Relaxed surfaces of Mg2ScBiO6 (R3)

Miller indices refer to the conventional cell with roughly a = 5.3 Å, c = 14.2 Å. A slab's termination, or an adsorbate's site, needn't be the most stable one. Unless it was free, the lattice is the bulk crystal's, which may come from another functional.

A (11-20) slab (3 Bi, 6 Mg, 18 O and 3 Sc atoms), relaxed in r2SCAN with the first 10 atoms held:
30
Lattice="5.6466 0 0 0.6312 7.7334 0 0 0 22.3615" pbc="T T F"
O 0.164 1.933 8.909
O 4.049 4.649 9.181
O 2.551 6.96 9.188
Bi 1.758 1.14 9.98
Mg 4.237 2.748 9.98
Mg 2.048 4.99 9.98
Sc 4.594 6.641 9.98
O 3.736 0.779 10.773
O 2.236 3.092 10.778
O 0.476 5.805 11.049
O 3.395 5.871 6.251
O 0.819 0.754 6.568
O 4.984 3.014 6.577
Sc 1.316 2.498 7.15
Bi 4.797 4.947 7.296
Mg 1.862 6.691 7.298
Mg 4.626 1.069 7.43
O 1.203 4.683 7.732
O 5.386 6.911 8.115
O 2.951 1.897 8.336
O 3.308 5.806 11.627
O 0.898 0.791 11.894
O 5.085 3.099 11.94
Mg 4.399 1.066 12.637
Mg 1.675 6.604 12.57
Sc 1.641 2.754 12.73
Bi 4.998 5.049 12.668
O 1.251 4.659 13.438
O 5.406 6.944 13.39
O 3.046 1.985 13.624

A (11-20) slab (3 Bi, 6 Mg, 18 O and 3 Sc atoms), relaxed in r2SCAN with the first 10 atoms held:
30
Lattice="5.6466 0 0 0.6312 7.7334 0 0 0 22.3615" pbc="T T F"
O 3.046 1.985 6.244
O 1.251 4.659 6.431
O 5.406 6.944 6.478
Sc 1.641 2.754 7.139
Mg 4.399 1.066 7.231
Bi 4.998 5.049 7.201
Mg 1.675 6.604 7.298
O 5.085 3.099 7.929
O 0.898 0.791 7.975
O 3.308 5.806 8.242
O 6.109 5.755 8.88
O 3.732 0.783 9.14
O 2.251 3.105 9.094
Mg 4.215 2.792 9.791
Bi 1.739 1.178 9.863
Sc 4.556 6.613 9.89
Mg 1.989 4.95 9.963
O 3.97 4.642 10.632
O 2.501 6.957 10.606
O 5.783 2.039 10.87
O 2.909 1.918 11.525
O 5.333 6.914 11.754
O 1.146 4.687 12.057
Mg 4.595 1.11 12.36
Bi 4.732 4.94 12.526
Mg 1.802 6.709 12.509
Sc 1.285 2.531 12.679
O 0.771 0.779 13.217
O 4.948 3.03 13.268
O 3.304 5.836 13.56

A (11-20) slab with H added as an adsorbate (3 Bi, 1 H, 6 Mg, 18 O and 3 Sc atoms, net moment 1 μB), relaxed in r2SCAN with the first 10 atoms held:
31
Lattice="5.6466 0 0 0.6312 7.7334 0 0 0 22.3615" pbc="T T F"
O 3.046 1.985 6.244
O 1.251 4.659 6.431
O 5.406 6.944 6.478
Sc 1.641 2.754 7.139
Mg 4.399 1.066 7.231
Bi 4.998 5.049 7.201
Mg 1.675 6.604 7.298
O 5.085 3.099 7.929
O 0.898 0.791 7.975
O 3.308 5.806 8.242
O 6.099 5.763 8.862
O 2.316 3.084 9.05
O 3.756 0.738 9.17
Bi 1.792 1.159 9.836
Mg 4.257 2.826 9.817
Mg 2.065 4.949 9.785
Sc 4.589 6.544 10.015
O 2.471 6.952 10.604
O 3.943 4.647 10.769
O 0.181 1.986 10.862
O 2.901 1.978 11.514
O 0.952 4.636 11.486
O 5.215 7.034 11.847
Mg 4.598 1.2 12.29
Mg 1.451 6.548 12.272
Sc 1.315 2.896 12.487
Bi 4.371 4.874 12.831
O 2.188 4.754 13.231
O 0.943 0.625 13.253
O 5.067 2.903 13.261
H 0.856 0.622 14.21

A (11-20) slab with H added as an adsorbate (3 Bi, 1 H, 6 Mg, 18 O and 3 Sc atoms, net moment 1 μB), relaxed in r2SCAN with the first 10 atoms held:
31
Lattice="5.6466 0 0 0.6312 7.7334 0 0 0 22.3615" pbc="T T F"
O 3.395 5.871 6.244
O 0.819 0.754 6.561
O 4.984 3.014 6.57
Sc 1.316 2.498 7.143
Bi 4.797 4.947 7.289
Mg 1.862 6.691 7.291
Mg 4.626 1.069 7.423
O 1.203 4.683 7.725
O 5.386 6.911 8.108
O 2.951 1.897 8.329
O 0.21 2.012 8.958
O 4.02 4.599 9.19
O 2.63 6.892 9.169
Mg 2 4.876 9.625
Bi 1.809 1.069 9.933
Mg 4.289 2.782 10.053
Sc 4.692 6.477 10.077
O 3.784 0.768 10.657
O 2.296 3.105 10.699
O 0.653 5.677 10.758
O 0.931 0.764 11.842
O 3.542 5.91 11.871
O 5.057 3.033 12.074
Mg 1.538 6.433 12.293
Mg 4.434 1.111 12.468
Sc 1.439 2.932 12.453
O 5.282 6.982 13.207
O 1.192 4.697 13.386
Bi 4.671 4.825 13.371
O 2.954 1.975 13.595
H 2.683 1.439 14.343

A (11-20) slab with H added as an adsorbate (3 Bi, 1 H, 6 Mg, 18 O and 3 Sc atoms, net moment 1 μB), relaxed in r2SCAN with the first 10 atoms held:
31
Lattice="5.6466 0 0 0.6312 7.7334 0 0 0 22.3615" pbc="T T F"
O 3.395 5.871 6.244
O 0.819 0.754 6.561
O 4.984 3.014 6.57
Sc 1.316 2.498 7.143
Bi 4.797 4.947 7.289
Mg 1.862 6.691 7.291
Mg 4.626 1.069 7.423
O 1.203 4.683 7.725
O 5.386 6.911 8.108
O 2.951 1.897 8.329
O 0.176 1.992 8.924
O 4.02 4.616 9.176
O 2.571 6.903 9.175
Mg 2.028 4.96 9.772
Bi 1.786 1.106 9.904
Mg 4.241 2.771 9.967
Sc 4.567 6.5 10.083
O 2.235 3.132 10.614
O 3.749 0.751 10.705
O 0.573 5.748 10.909
O 3.297 5.782 11.685
O 1.062 0.869 11.811
O 4.967 3.064 11.883
Sc 1.344 2.974 12.369
Mg 1.441 6.685 12.399
Mg 4.127 1.343 12.571
O 0.931 4.871 13.127
Bi 4.168 4.558 13.174
O 2.933 2.677 13.489
O 5.635 7.631 13.541
H 5.442 7.363 14.438

A (11-20) slab (3 Bi, 6 Mg, 18 O and 3 Sc atoms), relaxed in r2SCAN with the first 10 atoms held:
30
Lattice="5.6466 0 0 0.6312 7.7334 0 0 0 22.3615" pbc="T T F"
O 3.395 5.871 6.244
O 0.819 0.754 6.561
O 4.984 3.014 6.57
Sc 1.316 2.498 7.143
Bi 4.797 4.947 7.289
Mg 1.862 6.691 7.291
Mg 4.626 1.069 7.423
O 1.203 4.683 7.725
O 5.386 6.911 8.108
O 2.951 1.897 8.329
O 0.182 2.006 8.939
O 4.013 4.624 9.171
O 2.542 6.94 9.217
Mg 2.036 4.922 9.838
Sc 4.585 6.597 9.943
Bi 1.773 1.16 9.981
Mg 4.254 2.763 10.011
O 3.771 0.761 10.685
O 2.297 3.089 10.73
O 0.51 5.717 10.908
O 3.348 5.761 11.598
O 0.952 0.778 11.891
O 5.156 3.066 11.882
Mg 1.712 6.559 12.474
Mg 4.463 1.045 12.563
Bi 5.046 5.014 12.59
Sc 1.708 2.753 12.701
O 5.459 6.916 13.273
O 1.29 4.647 13.386
O 3.146 2.013 13.562
